Relaxed structures from a DFT study of the gas-phase reaction Si(OCH3)3(CH2CH2CH3) + Si(O)(OSiH3)2 → Si(OCH3)(OSiH3)2(OSi(OCH3)2(CH2CH2CH3)); second reactant: a molecular model of a silanone, surface modeled: silica

They can include metastable forms and fragments. Learned potentials proposed many of the starting structures.

A free molecule (6 C, 22 H, 6 O and 4 Si atoms, singlet), relaxed in ωB97X-D3(BJ):
38
pbc="F F F"
C -0.959 -2.26 1.782
H -0.304 -1.984 0.941
H -1.407 -3.238 1.545
H -0.318 -2.391 2.67
C -2.036 -1.204 2.031
H -2.729 -1.564 2.811
H -2.642 -1.083 1.117
C -1.473 0.166 2.446
H -0.927 0.083 3.402
H -2.295 0.879 2.631
Si -0.351 0.937 1.192
O 1.179 0.321 1.183
C 2.036 0.39 2.308
H 1.749 -0.358 3.067
H 3.064 0.173 1.977
H 2.018 1.392 2.77
O -0.299 2.542 1.493
C 0.457 3.42 0.668
H 0.251 4.454 0.985
H 0.183 3.307 -0.394
H 1.539 3.226 0.77
O -0.886 0.64 -0.323
Si -0.233 0.128 -1.712
O 0.497 1.402 -2.413
C 1.154 1.291 -3.666
H 1.57 2.275 -3.927
H 1.981 0.561 -3.621
H 0.451 0.98 -4.457
O 0.817 -1.085 -1.473
Si 2.347 -1.353 -0.942
H 3.014 -2.196 -1.971
H 3.117 -0.092 -0.809
H 2.344 -2.102 0.337
O -1.415 -0.434 -2.671
Si -2.603 -1.552 -2.477
H -3.903 -0.869 -2.258
H -2.684 -2.38 -3.706
H -2.305 -2.421 -1.309

The reactants' complex (6 C, 22 H, 6 O and 4 Si atoms, singlet), relaxed in ωB97X-D3(BJ):
38
pbc="F F F"
C 2.74 2.499 2.961
H 3.734 2.195 2.594
H 2.531 1.918 3.875
H 2.796 3.562 3.243
C 1.666 2.258 1.9
H 0.688 2.599 2.279
H 1.881 2.873 1.009
C 1.557 0.784 1.48
H 2.529 0.438 1.086
H 1.331 0.163 2.364
Si 0.244 0.562 0.191
O 0.267 -1.17 -0.118
C 0.993 -2.123 0.694
H 2.039 -1.806 0.769
H 0.532 -2.184 1.688
H 0.933 -3.095 0.19
O -1.163 0.939 0.881
C -2.366 1.504 0.366
H -3.156 1.343 1.114
H -2.236 2.588 0.217
H -2.637 1.018 -0.582
O 0.739 1.351 -1.117
C 0.07 1.944 -2.227
H -0.73 1.282 -2.584
H 0.817 2.105 -3.018
H -0.347 2.921 -1.931
O -1.617 -0.479 -1.771
Si -1.005 -1.777 -1.229
O -1.83 -2.763 -0.225
Si -3.092 -2.441 0.783
H -3.617 -3.741 1.269
H -4.165 -1.693 0.085
H -2.613 -1.645 1.945
O -0.13 -2.759 -2.193
Si 0.5 -2.368 -3.668
H 1.427 -3.462 -4.05
H -0.569 -2.246 -4.688
H 1.259 -1.093 -3.583
